Relaxed crystal structures

RbAgO2 (Pmmm), relaxed in r2SCAN:
{"group": "Pmmm", "cell": {"a": 3.047, "b": 3.782, "c": 6.006}, "sites": [["Ag", "1a", 0, 0, 0], ["Rb", "1g", 0, 0.5, 0.5], ["O", "2s", 0.5, 0, 0.2199]]}

Cs2O (Pnma), relaxed in r2SCAN:
{"group": "Pnma", "cell": {"a": 6.971, "b": 5.411, "c": 9.864}, "sites": [["Cs", "4c", 0.0065, 0.25, 0.133], ["Cs", "4c", 0.0962, 0.25, 0.6176], ["O", "4c", 0.2008, 0.25, 0.896]]}

CsRbO (P2/m), relaxed in r2SCAN:
{"group": "P2/m", "cell": {"a": 7.269, "b": 4.23, "c": 6.611, "beta": 109.19}, "sites": [["O", "1a", 0, 0, 0], ["O", "1e", 0.5, 0.5, 0], ["Rb", "2n", 0.2288, 0.5, 0.2075], ["Cs", "2m", 0.738, 0, 0.2367]]}

CsRbO (P2/m), relaxed in r2SCAN:
{"group": "P2/m", "cell": {"a": 8.055, "b": 4.23, "c": 6.61, "beta": 58.42}, "sites": [["O", "1a", 0, 0, 0], ["O", "1h", 0.5, 0.5, 0.5], ["Cs", "2m", 0.2618, 0, 0.5013], ["Rb", "2n", 0.7711, 0.5, 0.0213]]}
